Relaxed structures from a DFT study of these cases:
- an O vacancy with added N near the interface of amorphous Al2O3 on amorphous InGaZn4O7
- an O vacancy near the interface of amorphous Al2O3 on amorphous InGaZn4O7

They can include metastable forms and reference structures, such as a clean host or a free molecule. Learned potentials proposed many of the starting structures, and made any amorphous part.

A periodic cell (Al52Ga11In11NO154Zn44, charge -1), relaxed in r2SCAN:
273
Lattice="11 0 0 0 11 0 0 0 25.5228" pbc="T T T"
Al 3.612 1.352 0.041
Zn 3.554 4.4 0.049
Zn 0.547 1.329 0.211
O 5.51 3.898 0.172
O 8.551 7.744 0.161
Al 10.672 4.577 0.353
Zn 2.219 6.981 0.398
Zn 5.074 8.626 0.374
Ga 6.633 0.494 0.517
Zn 10.501 7.903 0.46
O 6.996 9.724 0.568
In 7.548 5.803 0.67
O 3.196 8.847 0.787
Zn 8.605 2.29 1.437
O 2.975 5.602 1.439
O 5.989 7.192 1.42
O 3.942 1.866 1.699
O 10.413 1.55 1.829
O 6.857 1.359 2.12
O 7.75 3.969 2.066
O 10.843 4.466 2.142
O 0.865 7.596 2.094
In 7.737 8.441 2.109
In 5.686 3.194 2.281
Zn 4.446 6.516 2.391
O 8.657 6.579 2.547
Zn 1.344 5.692 2.597
Zn 2.358 8.903 2.64
Zn 10.734 10.879 2.792
O 9.538 9.355 2.913
O 1.671 10.684 2.976
Ga 3.037 0.951 3.056
Zn 0.322 2.763 3.168
O 4.846 4.874 3.324
Zn 10.475 7.688 3.547
In 8.932 4.809 3.643
O 3.784 7.909 3.622
O 6.94 9.595 3.618
O 2.151 2.434 3.798
O 4.386 10.985 3.827
Zn 6.28 0.635 3.863
O 5.491 2.527 4.374
Zn 5.282 8.927 4.44
O 1.951 5.457 4.45
Ga 8.629 10.023 4.563
O 10.185 3.342 4.705
In 3.418 3.827 4.697
O 10.265 0.161 4.765
Zn 5.722 5.733 4.836
O 0.9 8.355 4.858
O 9.961 6.269 5.008
Zn 2.591 7.304 5.08
O 7.671 0.454 5.325
O 7.557 5.013 5.279
Zn 0.935 10.284 5.307
O 6.329 7.378 5.539
Zn 4.269 0.466 5.722
In 0.377 4.801 5.746
O 8.917 8.61 5.702
Zn 9.427 1.584 5.896
Ga 8.098 6.862 5.894
O 4.647 4.656 6.113
O 2.416 0.207 6.17
In 6.44 3.232 6.198
O 5.138 9.761 6.182
O 1.854 3.565 6.629
In 10.703 7.893 6.616
O 3.248 7.756 6.827
Zn 6.673 10.842 6.91
O 5.378 1.464 7.008
Zn 1.55 1.641 7.024
O 8.191 2.448 7.148
Zn 5.34 8.194 7.264
O 0.587 6.13 7.422
O 0.689 9.522 7.393
Zn 2.735 9.584 7.456
O 10.717 1.491 7.554
O 8.797 6.932 7.687
Zn 4.71 5.145 8.003
O 6.265 4.045 8.223
Zn 2.371 6.767 8.21
O 6.804 9.672 8.427
Zn 9.728 2.869 8.528
Ga 2.002 3.828 8.503
O 5.636 6.794 8.512
Zn 4.258 1.165 8.569
Zn 0.043 10.864 8.627
O 2.574 2.102 8.848
Zn 7.021 2.366 8.823
Zn 7.311 5.632 8.889
O 3.837 10.293 8.875
Zn 10.272 5.711 8.961
O 3.119 5.127 9.098
In 8.365 8.521 9.146
O 8.811 4.469 9.322
O 0.419 3.981 9.402
O 9.546 10.141 9.694
O 2.301 7.79 9.779
O 5.709 1.365 9.916
O 8.619 2.035 10.063
Zn 5.751 10.218 10.087
O 10.446 7.139 10.249
O 1.188 10.956 10.215
O 7.577 7.081 10.385
Zn 5.515 7.177 10.443
In 2.894 9.603 10.686
Ga 8.61 0.377 10.839
In 2.143 1.685 10.951
Ga 1.101 7.261 11.037
Ga 8.454 3.662 11.108
O 4.809 8.885 11.202
O 6.643 3.829 11.333
Zn 3.545 5.097 11.278
Ga 5.411 2.453 11.371
Zn 0.438 4.397 11.367
Zn 10.823 9.963 11.383
O 7.225 10.38 11.373
O 3.694 3.139 11.454
Zn 8.982 6.941 11.735
O 3.457 0.311 11.836
O 9.627 4.922 11.828
O 1.688 5.774 12.044
N 4.953 6.13 11.964
O 1.221 8.804 12.037
O 9.849 0.414 12.181
O 0.744 2.662 12.158
O 9.422 8.638 12.652
Zn 6.44 5.309 12.763
O 8.485 2.608 12.886
Zn 4.753 7.763 12.962
Zn 7.749 9.556 13.028
O 5.639 1.619 13.12
Ga 10.215 1.976 13.129
Al 4.12 0.544 13.421
O 8.033 6.219 13.612
Zn 0.047 8.581 13.68
Zn 9.691 5.285 13.783
O 2.994 7.56 13.893
Zn 4.336 3.292 14.039
Al 2.026 6.085 13.994
Ga 7.128 2.4 14.101
Zn 1.593 2.708 14.133
O 6.369 8.339 14.113
O 2.732 4.44 14.234
O 0.244 6.672 14.247
O 3.216 1.691 14.304
O 6.223 4.048 14.347
O 4.237 10.004 14.345
O 0.222 1.271 14.443
O 10.555 3.744 14.392
O 7.225 10.654 14.606
O 1.247 9.64 14.842
Al 2.872 8.941 14.943
Al 7.59 7.305 14.955
Al 5.803 9.761 15.238
Al 0.38 0.008 15.564
O 7.814 1.894 15.773
O 9.037 7.838 15.855
Al 8.138 0.187 15.981
Al 5.912 4.774 16.044
O 4.369 5.699 16.014
O 1.858 6.022 16.02
O 9.726 10.433 15.969
Al 10.767 3.78 16.11
Al 2.981 4.438 16.143
Al 0.22 6.709 16.065
O 4.591 3.257 16.155
O 6.852 6.37 16.239
O 1.501 3.267 16.268
O 5.331 0.173 16.555
O 10.116 5.428 16.597
O 3.195 8.437 16.597
O 6.338 8.904 16.705
O 7.397 4.157 16.992
Al 9.739 8.969 16.969
O 0.916 0.534 17.077
Al 4.835 1.792 17.094
O 0.34 8.197 17.076
O 9.862 2.869 17.247
Al 3.495 6.501 17.389
Al 1.618 2.007 17.531
Al 7.965 2.539 17.521
Al 8.534 5.399 17.52
O 7.736 0.007 17.729
Al 6.415 7.465 17.792
Al 1.932 8.666 17.828
O 3.287 1.543 17.944
O 3.081 4.727 17.939
Al 6.071 10.249 17.971
O 6.163 2.331 18.204
O 5.012 6.576 18.436
O 7.772 6.612 18.581
O 2.417 7.206 18.63
O 9.486 9.433 18.674
O 1.094 2.94 18.936
O 2.215 10.04 18.855
O 8.783 1.904 19.095
Al 10.193 3.084 19.097
O 9.166 4.585 19.085
O 5.992 8.831 19.089
Al 8.934 0.141 19.235
O 5.08 0.133 19.33
Al 3.322 0.354 19.256
Al 2.505 4.186 19.486
Al 5.735 3.094 19.715
O 3.937 3.099 20.111
O 6.444 4.689 20.053
O 1.128 5.3 20.071
Al 8.179 5.625 20.146
Al 5.183 5.932 20.07
Al 10.002 8.502 20.067
O 0.728 8.413 20.167
O 10.673 0.257 20.273
Al 2.02 6.965 20.336
Al 1.179 10.148 20.433
O 9.345 6.987 20.471
O 3.564 5.576 20.64
Al 5.039 8.642 20.57
O 7.755 10.811 20.561
O 2.445 0.425 20.804
Al 6.1 0.339 20.853
O 10.516 3.039 20.944
O 3.31 8.335 20.986
O 5.907 2.064 21.148
O 5.848 7.152 21.19
Al 0.558 4.369 21.425
O 9.515 9.187 21.648
Al 10.734 1.439 21.671
O 5.299 9.984 21.665
Al 4.261 2.623 21.848
O 2.172 3.766 22.047
O 8.36 5.545 22.025
O 1.827 6.641 22.146
Al 9.024 7.294 22.192
Al 8.402 10.485 22.231
O 0.946 10.069 22.378
O 9.229 1.131 22.532
Al 3.275 5.331 22.509
Al 2.343 0.321 22.597
O 3.959 1.146 22.781
O 4.707 4.078 22.816
Al 2.971 8.065 22.757
O 1.058 1.622 22.937
O 6.835 0.316 23.009
O 10.775 4.814 22.969
O 7.625 7.938 23.001
Al 5.968 7.212 23.08
O 4.205 6.819 23.166
Al 8.943 4.58 23.344
O 10.43 7.49 23.281
O 7.541 3.374 23.401
Al 10.611 9.306 23.385
Al 5.066 10.561 23.39
O 3.256 9.839 23.491
Al 7.893 1.656 23.562
Al 0.814 6.355 23.669
Al 1.637 3.266 23.777
O 8.961 9.945 23.9
Al 6.029 4.215 24.003
O 2.267 5.09 24.093
O 5.745 8.859 24.093
O 6.535 5.875 24.204
O 1.934 7.861 24.236
Al 7.693 8.885 24.553
O 3.021 2.744 24.757
Al 2.113 9.568 25.015
O 5.039 0.409 25.088
O 0.391 3.159 25.113
O 9.064 4.725 25.128
O 0.289 9.531 25.1
O 8.009 1.471 25.286
O 0.328 6.145 25.435
O 2.165 0.328 25.47

A periodic cell (Al52Ga11In11NO154Zn44, net moment 1 μB), relaxed in r2SCAN:
273
Lattice="11 0 0 0 11 0 0 0 25.5228" pbc="T T T"
Zn 3.563 4.399 0.047
Al 3.619 1.355 0.051
Zn 0.553 1.334 0.209
O 5.516 3.897 0.172
O 8.559 7.755 0.17
Al 10.681 4.581 0.352
Zn 2.243 6.973 0.38
Zn 10.514 7.905 0.442
Zn 5.085 8.636 0.379
Ga 6.643 0.503 0.515
O 7.003 9.733 0.578
In 7.559 5.817 0.666
O 3.204 8.845 0.79
Zn 8.614 2.306 1.427
O 2.987 5.604 1.441
O 6.005 7.201 1.43
O 3.95 1.874 1.708
O 10.42 1.558 1.835
O 6.868 1.371 2.122
O 7.756 3.985 2.065
O 10.849 4.474 2.142
O 0.869 7.605 2.09
In 7.745 8.456 2.12
In 5.694 3.2 2.278
Zn 4.456 6.522 2.388
Zn 1.35 5.702 2.586
O 8.684 6.6 2.561
Zn 2.359 8.901 2.632
Zn 10.723 10.897 2.802
O 9.54 9.366 2.95
O 1.672 10.681 3.037
Ga 3.046 0.955 3.058
Zn 0.328 2.778 3.17
O 4.859 4.879 3.327
Zn 10.48 7.685 3.529
In 8.937 4.82 3.641
O 3.791 7.913 3.624
O 6.951 9.597 3.646
O 2.155 2.435 3.807
O 4.4 10.989 3.827
Zn 6.306 0.632 3.855
O 5.487 2.519 4.387
O 1.947 5.468 4.449
Zn 5.265 8.963 4.436
Ga 8.645 10.026 4.597
O 10.192 3.366 4.708
In 3.419 3.844 4.679
O 10.282 0.171 4.791
Zn 5.729 5.755 4.834
O 0.918 8.374 4.848
O 9.951 6.305 5.031
Zn 2.602 7.307 5.079
Zn 1.01 10.317 5.231
O 7.558 5.021 5.276
O 7.672 0.453 5.351
O 6.348 7.394 5.549
Zn 4.298 0.53 5.706
In 0.373 4.824 5.748
O 8.917 8.646 5.789
Zn 9.431 1.586 5.911
Ga 8.12 6.87 5.901
O 4.643 4.669 6.102
O 2.447 0.238 6.182
In 6.447 3.251 6.184
O 5.083 9.773 6.201
O 1.835 3.575 6.641
In 10.744 7.943 6.601
O 3.258 7.745 6.834
Zn 6.656 10.82 6.911
O 5.398 1.472 7.043
Zn 1.522 1.647 7.012
O 8.2 2.482 7.144
Zn 5.35 8.169 7.232
O 0.579 6.163 7.425
O 0.761 9.517 7.439
Zn 2.816 9.608 7.423
O 10.706 1.495 7.586
O 8.751 6.897 7.717
Zn 4.683 5.131 7.99
O 6.252 4.053 8.217
Zn 2.354 6.788 8.218
O 6.774 9.648 8.433
Zn 9.704 2.88 8.543
Ga 1.977 3.826 8.506
O 5.61 6.781 8.507
Zn 4.245 1.188 8.582
Zn 0.045 10.853 8.628
Zn 6.993 2.355 8.782
Zn 7.309 5.646 8.835
O 2.556 2.104 8.866
Zn 10.245 5.729 8.936
O 3.867 10.297 8.933
O 3.103 5.122 9.11
In 8.359 8.52 9.135
O 8.787 4.486 9.346
O 0.392 4.003 9.395
O 9.516 10.159 9.689
O 2.347 7.742 9.836
O 5.694 1.412 9.938
O 8.553 2.063 10.076
Zn 5.706 10.224 10.073
O 10.428 7.158 10.233
O 1.165 10.958 10.243
O 7.544 7.099 10.399
Zn 5.514 7.218 10.39
In 2.849 9.601 10.694
Ga 8.554 0.389 10.817
In 2.135 1.685 10.962
Ga 1.071 7.263 11.038
Ga 8.407 3.705 11.108
Zn 3.439 5.092 11.232
O 4.772 8.829 11.256
Ga 5.395 2.499 11.383
O 6.584 3.941 11.387
Zn 0.395 4.395 11.354
Zn 10.781 9.982 11.398
O 7.17 10.379 11.358
O 3.673 3.162 11.467
Zn 8.973 6.955 11.724
O 3.476 0.304 11.818
O 9.601 4.954 11.836
N 4.946 6.085 11.881
O 1.675 5.767 12.035
O 1.193 8.807 12.035
O 0.718 2.664 12.143
O 9.771 0.422 12.184
O 9.407 8.651 12.641
Zn 6.45 5.346 12.841
O 8.456 2.65 12.871
Zn 4.799 7.859 12.976
Zn 7.764 9.601 13.02
O 5.627 1.647 13.123
Ga 10.185 1.985 13.119
Al 4.122 0.536 13.411
O 8.022 6.241 13.625
Zn 0.021 8.587 13.68
Zn 9.685 5.287 13.786
O 3.058 7.519 13.846
Al 2.017 6.07 14
Ga 7.121 2.424 14.108
Zn 1.577 2.695 14.127
Zn 4.324 3.258 14.079
O 6.369 8.336 14.111
O 2.734 4.426 14.215
O 0.234 6.678 14.216
O 3.194 1.661 14.296
O 4.25 9.981 14.322
O 0.214 1.244 14.399
O 10.535 3.728 14.385
O 6.204 4.071 14.357
O 7.224 10.656 14.601
O 1.263 9.617 14.818
Al 2.883 8.909 14.922
Al 7.597 7.322 14.981
Al 5.806 9.775 15.257
Al 0.392 10.995 15.537
O 7.814 1.901 15.76
O 9.074 7.825 15.846
O 9.734 10.423 15.947
Al 8.153 0.193 15.971
O 4.357 5.696 16.006
O 1.833 6.017 15.968
Al 0.194 6.719 16.044
Al 10.762 3.772 16.106
Al 2.963 4.444 16.136
Al 5.907 4.781 16.066
O 4.589 3.249 16.155
O 6.834 6.381 16.236
O 1.498 3.259 16.251
O 5.332 0.163 16.552
O 10.116 5.42 16.584
O 3.205 8.415 16.574
O 6.391 8.909 16.7
O 0.927 0.528 17.046
O 7.403 4.16 16.993
Al 9.753 8.973 16.971
Al 4.839 1.786 17.102
O 0.353 8.199 17.064
O 9.857 2.862 17.244
Al 3.523 6.495 17.404
Al 1.622 1.998 17.521
Al 7.965 2.533 17.527
Al 8.556 5.38 17.539
O 7.75 0.031 17.719
Al 6.431 7.465 17.798
Al 1.945 8.663 17.818
O 3.29 1.539 17.94
O 3.066 4.734 17.925
Al 6.093 10.255 17.978
O 6.168 2.334 18.2
O 5.035 6.555 18.433
O 7.793 6.611 18.573
O 2.435 7.208 18.624
O 9.488 9.436 18.669
O 2.228 10.04 18.84
O 1.098 2.938 18.921
O 8.786 1.912 19.104
Al 10.203 3.079 19.102
O 9.183 4.585 19.092
O 5.985 8.826 19.077
Al 8.947 0.149 19.242
O 5.096 0.138 19.327
Al 3.335 0.35 19.254
Al 2.509 4.185 19.479
Al 5.746 3.098 19.716
O 3.945 3.108 20.1
O 6.461 4.692 20.053
O 1.139 5.298 20.067
Al 5.197 5.931 20.08
Al 10.008 8.505 20.066
Al 8.192 5.626 20.154
O 0.734 8.413 20.152
O 10.68 0.259 20.263
Al 2.029 6.966 20.333
Al 1.188 10.146 20.424
O 9.35 6.992 20.473
O 3.574 5.583 20.637
Al 5.043 8.647 20.571
O 7.759 10.808 20.556
O 2.452 0.425 20.794
Al 6.108 0.347 20.865
O 10.535 3.036 20.943
O 3.313 8.341 20.982
O 5.91 2.072 21.148
O 5.859 7.16 21.19
Al 0.571 4.37 21.426
O 9.523 9.191 21.646
Al 10.746 1.436 21.671
O 5.301 9.987 21.665
Al 4.26 2.634 21.846
O 2.188 3.765 22.047
O 8.37 5.55 22.029
O 1.833 6.643 22.143
Al 9.031 7.299 22.195
Al 8.407 10.487 22.229
O 0.954 10.071 22.365
O 9.235 1.133 22.526
Al 3.285 5.338 22.51
Al 2.352 0.322 22.587
O 3.965 1.151 22.773
O 4.716 4.086 22.814
Al 2.974 8.073 22.755
O 1.068 1.619 22.939
O 6.839 0.324 23
O 10.787 4.815 22.969
O 7.633 7.943 23.006
Al 5.975 7.221 23.085
O 4.212 6.83 23.163
Al 8.954 4.582 23.345
O 10.437 7.496 23.283
O 7.551 3.38 23.402
Al 10.618 9.313 23.38
Al 5.07 10.569 23.392
O 3.259 9.85 23.495
Al 7.902 1.661 23.557
Al 0.821 6.359 23.666
Al 1.645 3.266 23.778
O 8.966 9.951 23.899
Al 6.038 4.219 24.003
O 2.278 5.093 24.093
O 5.754 8.869 24.097
O 6.537 5.882 24.21
O 1.94 7.867 24.234
Al 7.7 8.893 24.557
O 3.026 2.741 24.76
Al 2.121 9.573 25.019
O 5.047 0.418 25.09
O 0.397 3.162 25.113
O 9.072 4.734 25.13
O 0.297 9.541 25.095
O 8.019 1.477 25.284
O 0.341 6.148 25.434
O 2.175 0.326 25.512

A periodic cell (Al52Ga11In11NO154Zn44, charge +1), relaxed in r2SCAN:
273
Lattice="11 0 0 0 11 0 0 0 25.5228" pbc="T T T"
O 2.182 0.315 0.024
Zn 3.569 4.383 0.049
Al 3.624 1.347 0.053
Zn 0.553 1.326 0.181
O 5.516 3.884 0.175
O 8.565 7.757 0.185
Al 10.68 4.58 0.349
Zn 2.28 6.936 0.336
Zn 10.525 7.904 0.43
Zn 5.093 8.642 0.38
Ga 6.655 0.503 0.508
O 7.007 9.732 0.59
In 7.564 5.825 0.659
O 3.211 8.825 0.791
Zn 8.625 2.31 1.421
O 2.99 5.593 1.447
O 6.016 7.203 1.444
O 3.964 1.861 1.715
O 10.426 1.55 1.828
O 6.888 1.355 2.126
O 7.759 3.989 2.059
O 10.842 4.472 2.144
O 0.858 7.605 2.1
In 7.745 8.461 2.128
In 5.711 3.183 2.264
Zn 4.463 6.511 2.374
Zn 1.34 5.71 2.564
O 8.698 6.614 2.59
Zn 2.364 8.873 2.609
Zn 10.704 10.891 2.779
Ga 3.052 0.934 3.045
O 9.534 9.363 2.982
O 1.669 10.657 3.05
Zn 0.318 2.772 3.159
O 4.868 4.861 3.314
Zn 10.463 7.657 3.516
In 8.928 4.816 3.638
O 3.803 7.898 3.626
O 6.954 9.582 3.689
Zn 6.316 0.602 3.844
O 2.146 2.406 3.795
O 4.397 10.966 3.84
O 5.51 2.479 4.372
O 1.935 5.466 4.44
Zn 5.265 8.931 4.462
In 3.399 3.84 4.621
Ga 8.662 10.006 4.627
O 10.175 3.354 4.702
O 10.294 0.16 4.801
Zn 5.734 5.752 4.813
O 0.922 8.366 4.852
O 9.926 6.311 5.061
Zn 2.607 7.299 5.067
Zn 1.067 10.319 5.114
O 7.546 5.008 5.273
O 7.691 0.441 5.385
O 6.324 7.363 5.629
Zn 4.307 0.522 5.707
In 0.352 4.823 5.729
Zn 9.431 1.563 5.924
Ga 8.112 6.848 5.944
O 8.895 8.642 5.852
O 4.643 4.622 6.046
In 6.454 3.223 6.148
O 2.449 0.202 6.169
O 5.087 9.757 6.221
O 1.791 3.535 6.597
In 10.749 7.971 6.59
O 3.3 7.736 6.821
Zn 6.661 10.786 6.925
O 5.412 1.449 7.048
Zn 1.487 1.599 6.97
O 8.203 2.486 7.149
Zn 5.369 8.175 7.312
O 0.548 6.165 7.412
Zn 2.808 9.594 7.421
O 0.791 9.463 7.522
O 10.685 1.464 7.592
O 8.667 6.851 7.777
Zn 4.692 5.144 7.872
O 6.241 4.047 8.189
Zn 2.308 6.8 8.157
Ga 1.929 3.775 8.447
O 6.727 9.543 8.429
Zn 4.245 1.199 8.585
Zn 9.715 2.866 8.574
O 5.535 6.738 8.603
Zn 0.025 10.82 8.643
O 2.528 2.068 8.834
Zn 7.004 2.362 8.779
Zn 7.274 5.616 8.88
Zn 10.203 5.72 8.91
O 3.871 10.296 8.935
O 3.088 5.091 8.954
In 8.337 8.461 9.233
O 0.373 4.001 9.368
O 8.766 4.47 9.376
O 9.483 10.139 9.684
O 2.338 7.749 9.775
O 5.726 1.377 9.924
O 8.546 2.055 10.08
Zn 5.695 10.204 10.058
O 10.361 7.155 10.215
O 1.129 10.956 10.271
O 7.447 7.036 10.485
Zn 5.418 7.118 10.509
In 2.812 9.597 10.676
Ga 8.54 0.379 10.806
Zn 3.618 5.013 10.835
In 2.129 1.68 10.954
Ga 1.035 7.267 10.952
Ga 8.405 3.705 11.146
O 4.772 8.813 11.199
O 3.703 3.142 11.324
Zn 0.402 4.404 11.348
O 7.18 10.304 11.329
Ga 5.425 2.467 11.38
O 6.57 3.945 11.356
Zn 10.754 9.974 11.451
O 3.49 0.289 11.786
O 1.784 5.753 11.824
Zn 8.924 6.927 11.789
O 9.622 4.952 11.863
O 1.192 8.772 11.998
O 0.717 2.674 12.124
O 9.726 0.42 12.2
N 4.638 6.059 12.161
O 9.442 8.659 12.617
Zn 6.364 5.339 12.826
O 8.433 2.632 12.855
Zn 4.864 8.016 12.983
O 5.626 1.638 13.118
Ga 10.175 2.005 13.124
Zn 7.833 9.643 13.058
Al 2.952 5.975 13.242
Al 4.104 0.542 13.392
O 7.971 6.238 13.598
Zn 0.084 8.503 13.693
Zn 9.749 5.369 13.827
O 3.103 7.6 13.837
Ga 7.138 2.416 14.132
Zn 1.557 2.752 14.11
O 6.402 8.406 14.093
O 3.161 1.689 14.228
Zn 4.374 3.201 14.156
O 2.839 4.474 14.173
O 0.245 1.237 14.347
O 0.101 6.717 14.339
O 4.253 10.01 14.32
O 10.495 3.702 14.375
O 6.216 4.059 14.364
O 7.241 10.707 14.603
O 1.275 9.642 14.79
Al 2.875 8.93 14.944
Al 7.559 7.329 14.969
Al 5.808 9.836 15.264
Al 0.407 0.011 15.514
O 7.838 1.917 15.783
O 8.91 7.933 15.899
Al 8.172 0.206 15.995
O 4.353 5.707 15.997
O 9.761 10.461 15.964
Al 10.757 3.797 16.093
Al 2.954 4.502 16.106
Al 5.915 4.796 16.075
Al 0.303 6.692 16.087
O 1.514 3.296 16.199
O 4.604 3.262 16.177
O 6.782 6.4 16.214
O 1.888 6.005 16.307
O 5.345 0.211 16.543
O 10.127 5.443 16.587
O 3.176 8.437 16.591
O 6.267 8.916 16.7
O 0.972 0.578 17
O 7.424 4.192 16.986
Al 9.74 8.991 16.972
Al 4.862 1.81 17.14
O 0.338 8.212 17.063
O 9.881 2.886 17.246
Al 3.477 6.529 17.388
Al 1.651 2.047 17.498
Al 7.987 2.573 17.534
Al 8.586 5.398 17.552
O 7.74 10.993 17.724
Al 6.412 7.468 17.782
Al 1.92 8.675 17.845
O 3.302 1.567 17.949
O 3.118 4.697 17.948
Al 6.071 10.249 17.975
O 6.196 2.361 18.22
O 5.016 6.557 18.422
O 7.779 6.613 18.564
O 2.457 7.243 18.664
O 9.509 9.454 18.679
O 2.197 10.073 18.839
O 1.114 2.964 18.906
O 8.804 1.909 19.085
Al 10.22 3.086 19.102
O 9.184 4.588 19.102
O 5.992 8.829 19.092
Al 8.945 0.147 19.243
O 5.086 0.149 19.315
Al 3.321 0.369 19.256
Al 2.53 4.188 19.526
Al 5.764 3.109 19.74
O 3.961 3.101 20.122
O 6.461 4.706 20.064
O 1.145 5.309 20.069
Al 5.194 5.944 20.071
Al 10.008 8.514 20.07
Al 8.183 5.636 20.154
O 0.735 8.422 20.165
O 10.683 0.27 20.277
Al 2.025 6.981 20.351
Al 1.182 10.16 20.435
O 9.341 7.002 20.471
O 3.578 5.575 20.645
Al 5.045 8.65 20.579
O 7.763 10.818 20.564
Al 6.108 0.344 20.845
O 2.456 0.434 20.806
O 10.547 3.041 20.94
O 3.315 8.35 21
O 5.927 2.067 21.16
O 5.853 7.161 21.197
Al 0.566 4.386 21.427
Al 10.749 1.443 21.679
O 9.524 9.195 21.656
O 5.304 9.998 21.665
Al 4.284 2.624 21.862
O 2.179 3.777 22.049
O 8.37 5.556 22.03
O 1.835 6.642 22.153
Al 9.03 7.305 22.196
Al 8.409 10.495 22.237
O 0.958 10.074 22.376
O 9.239 1.141 22.534
Al 3.288 5.338 22.517
Al 2.358 0.322 22.595
O 3.971 1.15 22.791
O 4.715 4.081 22.828
Al 2.978 8.078 22.765
O 6.846 0.321 23.024
O 1.072 1.619 22.953
O 10.784 4.823 22.973
O 7.635 7.938 23.018
Al 5.975 7.22 23.089
O 4.211 6.83 23.178
Al 8.952 4.588 23.345
O 10.434 7.5 23.292
O 7.552 3.385 23.405
Al 10.619 9.318 23.383
Al 5.08 10.573 23.394
O 3.263 9.852 23.509
Al 7.903 1.667 23.559
Al 0.813 6.36 23.664
Al 1.645 3.266 23.778
O 8.97 9.953 23.908
Al 6.041 4.218 24.008
O 2.284 5.094 24.105
O 5.759 8.871 24.102
O 6.532 5.882 24.222
O 1.933 7.872 24.236
Al 7.705 8.893 24.56
O 3.016 2.732 24.771
Al 2.123 9.571 25.026
O 5.053 0.412 25.101
O 0.392 3.16 25.112
O 9.073 4.74 25.131
O 0.299 9.55 25.103
O 8.026 1.485 25.287
O 0.349 6.146 25.44
